Relaxed surfaces of Tl2Pt2O7 (Fd-3m)

Miller indices refer to the conventional cell with roughly a = 10.2 Å. A slab's termination, or an adsorbate's site, needn't be the most stable one. Unless it was free, the lattice is the bulk crystal's, which may come from another functional.

A (111) slab (28 O, 8 Pt and 8 Tl atoms), relaxed in r2SCAN with the first 19 atoms held:
44
Lattice="7.2042 0 0 -3.6021 6.239 0 0 0 24.6939" pbc="T T F"
O 0.29 2.247 10.615
O 3.312 2.247 10.615
O 1.801 4.864 10.615
Pt 1.801 1.04 11.114
Tl 5.403 1.04 11.114
Pt 0 4.159 11.114
Pt 3.602 4.159 11.114
O -1.801 3.455 11.612
O -3.312 6.071 11.612
O -0.29 6.071 11.612
O 1.801 1.375 13.082
O 0.29 3.992 13.082
O 3.312 3.992 13.082
O 5.403 1.04 13.319
Tl 0 0 14.055
Tl 3.602 0 14.055
Tl -1.801 3.12 14.055
Pt 1.801 3.12 14.055
O -1.801 5.199 14.79
O -1.801 3.46 7.253
O -3.307 6.069 7.253
O -0.295 6.069 7.253
O 1.801 3.12 7.397
Tl 0.009 2.085 8.079
Tl 3.593 2.085 8.079
Tl 1.801 5.189 8.079
Pt -1.801 5.199 8.191
O 5.403 1.04 8.859
O 1.801 0.706 9.176
O -0.289 4.326 9.176
O 3.891 4.326 9.176
O 0.277 2.24 15.014
O 3.325 2.24 15.014
O 1.801 4.879 15.014
O 3.878 0.159 16.55
O 6.929 0.159 16.55
O 5.403 2.801 16.55
Pt 0.041 2.104 17.001
Pt 3.561 2.104 17.001
Pt 1.801 5.151 17.001
Tl -1.801 5.199 17.071
O 1.801 1.43 17.581
O 0.338 3.964 17.581
O 3.264 3.964 17.581

A (110) slab (42 O, 12 Pt and 12 Tl atoms), relaxed in r2SCAN:
66
Lattice="7.2042 0 0 0 10.1883 0 0 0 25.2063" pbc="T T F"
Tl 1.801 2.499 6.628
O 3.761 3.904 7.403
O 7.046 3.904 7.403
Pt 5.403 3.131 7.673
O 1.104 6.291 7.659
O 2.498 6.291 7.659
O 1.801 1.222 8.782
O 5.403 1.769 8.931
O 5.403 6.006 8.895
O 5.403 9.091 8.932
Pt 0.111 5.126 8.988
Pt 3.491 5.126 8.988
O 1.801 4.149 9.106
O 1.801 8.538 9.062
Tl 0.105 10.016 9.157
Tl 3.497 10.016 9.157
O 3.955 3.835 10.495
O 6.851 3.835 10.495
O 0.317 6.349 10.514
O 3.286 6.349 10.514
Tl 5.403 7.532 10.637
Tl 1.801 2.497 10.752
Pt 5.403 2.529 10.799
Pt 1.801 7.632 10.832
O 3.88 1.245 11.078
O 6.926 1.245 11.078
O 0.258 8.837 11.159
O 3.344 8.837 11.159
O 1.801 0.813 12.603
O 5.403 3.348 12.603
O 1.801 3.766 12.603
Tl 3.607 5.075 12.603
Tl 7.2 5.075 12.603
O 5.403 6.362 12.603
O 1.801 6.692 12.603
O 5.403 9.305 12.603
Pt 3.618 10.16 12.603
Pt 7.189 10.16 12.603
O 0.258 8.837 14.047
O 3.344 8.837 14.047
O 3.88 1.245 14.128
O 6.926 1.245 14.128
Pt 5.403 2.529 14.408
Pt 1.801 7.632 14.375
Tl 1.801 2.497 14.454
Tl 5.403 7.532 14.569
O 3.955 3.835 14.711
O 6.851 3.835 14.711
O 0.317 6.349 14.693
O 3.286 6.349 14.693
Tl 0.105 10.016 16.05
Tl 3.497 10.016 16.05
O 1.801 4.149 16.1
O 1.801 8.538 16.144
Pt 0.111 5.126 16.218
Pt 3.491 5.126 16.218
O 5.403 1.769 16.276
O 5.403 6.006 16.312
O 5.403 9.091 16.274
O 1.801 1.222 16.424
Pt 5.403 3.131 17.533
O 1.104 6.291 17.547
O 2.498 6.291 17.547
O 3.761 3.904 17.804
O 7.046 3.904 17.804
Tl 1.801 2.499 18.578

A (331) slab (70 O, 20 Pt and 20 Tl atoms), relaxed in r2SCAN with the first 44 atoms held:
110
Lattice="7.2042 0 0 3.6021 15.7012 0 0 0 26.8596" pbc="T T F"
O 3.893 2.412 11.29
O 6.914 2.412 11.29
Tl 1.801 3.719 11.281
Pt 5.403 3.719 11.281
O 3.893 5.025 11.272
O 6.914 5.025 11.272
Tl 3.602 11.569 11.281
Tl 7.204 11.569 11.281
O 5.403 10.33 11.573
O 9.005 9.93 11.667
O 3.893 15.635 11.875
O 6.914 15.635 11.875
O 5.403 7.451 12.252
Pt 3.602 6.611 12.45
Pt 7.204 6.611 12.45
Pt 5.403 14.462 12.45
Tl 9.005 14.462 12.45
O 1.801 5.771 12.648
O 3.893 13.289 13.025
O 6.914 13.289 13.025
O 5.403 3.292 13.232
O 1.801 2.892 13.326
Tl 3.602 1.653 13.618
Tl 7.204 1.653 13.618
O 3.312 8.197 13.628
O 7.495 8.197 13.628
Tl 5.403 9.503 13.618
Pt 9.005 9.503 13.618
O 3.312 10.81 13.609
O 7.495 10.81 13.609
O 5.403 0.413 13.91
O 1.801 0.013 14.005
O 3.893 5.718 14.212
O 6.914 5.718 14.212
O 9.005 13.235 14.589
Tl 1.801 4.545 14.787
Pt 5.403 4.545 14.787
Pt 3.602 12.396 14.787
Pt 7.204 12.396 14.787
O 5.403 11.556 14.985
O 3.893 3.372 15.362
O 6.914 3.372 15.362
O 9.005 9.077 15.569
O 5.403 8.677 15.663
O 3.869 4.16 7.341
O 6.938 4.16 7.341
Tl 1.801 2.979 7.846
Pt 5.403 3.054 7.981
O 3.941 1.8 8.369
O 6.865 1.801 8.369
O 1.801 7.455 8.54
O 5.403 7.095 8.593
Tl 3.563 5.939 8.842
Tl 7.243 5.939 8.841
O 3.939 14.998 8.919
O 6.867 14.998 8.919
Tl 9.005 13.647 8.967
O 3.868 12.477 9.062
O 6.939 12.477 9.062
Pt 5.403 13.717 9.138
O 1.801 4.678 9.326
O 5.403 4.296 9.409
O 3.305 9.761 9.579
O 7.501 9.76 9.579
O 1.801 1.678 9.912
Tl 5.403 8.706 10.034
Pt 3.604 0.847 10.081
Pt 7.202 0.847 10.081
Pt 9.005 8.671 10.104
O 5.403 0.02 10.294
O 3.301 7.479 10.714
O 7.505 7.478 10.714
O 5.403 13.167 10.974
O 9.005 12.803 11.083
O 0.282 0.906 15.911
O 3.32 0.906 15.912
Tl 3.621 7.342 15.857
Tl 7.186 7.342 15.857
O 3.887 14.005 15.93
O 6.919 14.004 15.931
Pt 5.403 15.285 15.968
Tl 9.005 15.298 16.032
O 5.403 5.782 16.335
O 1.801 6.12 16.373
O 3.331 11.492 16.506
O 7.476 11.491 16.506
O 1.801 3.27 16.979
Pt 3.653 2.474 17.112
Pt 7.153 2.474 17.112
Tl 5.404 10.426 17.194
Pt 9.006 10.459 17.187
O 5.403 1.638 17.312
O 5.401 14.905 17.911
O 3.313 9.515 17.98
O 7.495 9.514 17.98
O 9.006 14.503 18.092
Tl 3.623 13.277 18.182
Tl 7.189 13.276 18.183
O 3.903 3.704 18.555
O 6.904 3.704 18.556
Tl 1.801 4.954 18.613
O 9.007 11.762 18.636
O 5.404 8.45 18.667
O 5.407 12.096 18.66
Pt 3.614 7.824 18.833
Pt 7.194 7.824 18.833
Pt 5.403 4.87 19.028
O 1.802 7.253 19.032
O 3.953 6.045 19.452
O 6.854 6.045 19.452

A (211) slab (70 O, 20 Pt and 20 Tl atoms), relaxed in r2SCAN with the first 40 atoms held:
110
Lattice="7.2042 0 0 0 17.6466 0 0 0 24.7984" pbc="T T F"
O 3.893 0.972 10.487
O 6.914 0.972 10.487
O 3.893 14.207 10.487
O 6.914 14.207 10.487
O 1.801 2.443 11.024
O 1.801 6.855 11.024
Tl 1.801 0 11.359
Pt 5.403 0 11.359
O 5.403 6.617 11.359
Pt 1.801 8.823 11.359
Tl 5.403 8.823 11.359
O 5.403 11.029 11.359
O 1.801 10.792 11.695
O 1.801 15.204 11.695
O 3.893 3.439 12.231
O 6.914 3.439 12.231
O 3.893 16.674 12.231
O 6.914 16.674 12.231
Tl 0 5.882 12.399
Tl 3.602 5.882 12.399
Pt 0 14.706 12.399
Pt 3.602 14.706 12.399
O 0.29 8.325 12.567
O 3.312 8.325 12.567
O 0.29 12.737 12.567
O 3.312 12.737 12.567
O 5.403 0.972 13.104
O 5.403 14.207 13.104
O 1.801 0.735 13.439
Tl 1.801 2.941 13.439
Pt 5.403 2.941 13.439
O 1.801 5.147 13.439
Pt 1.801 11.764 13.439
Tl 5.403 11.764 13.439
O 5.403 4.91 13.774
O 5.403 9.321 13.774
O 0.29 10.792 14.311
O 3.312 10.792 14.311
O 0.29 15.204 14.311
O 3.312 15.204 14.311
O 5.403 0.555 7.045
Tl 5.403 2.711 7.537
O 1.801 9.04 7.491
Pt 5.403 11.236 7.512
O 1.801 4.706 7.727
O 3.734 10.724 8.079
O 7.072 10.724 8.079
O 3.864 15.233 8.068
O 6.942 15.233 8.068
Pt 0.095 8.734 8.31
Pt 3.507 8.734 8.31
Tl 3.737 17.532 8.29
Tl 7.07 17.532 8.29
O 0.268 2.401 8.409
O 3.334 2.401 8.409
O 0.275 6.816 8.371
O 3.328 6.816 8.371
O 5.403 12.711 8.949
O 5.403 8.331 8.987
O 1.801 17.044 9.133
Pt 1.801 5.804 9.206
Tl 5.403 5.927 9.21
O 1.801 12.536 9.235
Tl 1.801 14.714 9.16
Pt 5.403 14.717 9.254
O 5.403 3.501 9.745
O 5.403 16.639 9.669
O 0.303 4.882 10.108
O 3.299 4.882 10.108
O 0.29 9.343 10.185
O 3.312 9.343 10.185
Pt 3.604 2.915 10.288
Pt 7.202 2.915 10.288
Tl 0.06 11.871 10.333
Tl 3.542 11.871 10.333
Pt 0.029 8.836 14.465
Pt 3.573 8.836 14.465
O 3.897 2.391 14.635
O 6.909 2.391 14.635
O 3.889 6.867 14.653
O 6.917 6.867 14.653
Tl 0.09 17.535 14.651
Tl 3.512 17.535 14.651
O 1.801 12.759 15.133
O 1.801 8.32 15.17
Pt 5.403 5.895 15.545
Tl 1.801 5.984 15.542
Pt 1.801 14.73 15.488
Tl 5.403 14.618 15.598
O 5.403 16.873 15.645
O 1.801 3.459 15.768
O 5.403 12.223 15.829
O 1.801 16.641 15.87
Pt 3.649 3.059 16.448
Pt 7.157 3.059 16.448
O 3.817 4.994 16.378
O 6.989 4.994 16.378
O 3.849 9.352 16.407
O 6.958 9.352 16.407
Tl 0.2 11.98 16.621
Tl 3.402 11.98 16.621
O 0.231 14.264 16.686
O 3.371 14.264 16.686
O 0.208 1.156 16.841
O 3.394 1.156 16.841
Pt 5.403 8.595 16.942
O 5.403 2.901 17.268
O 5.403 6.84 17.328
Tl 5.403 0.549 17.442
O 1.801 11.265 17.743
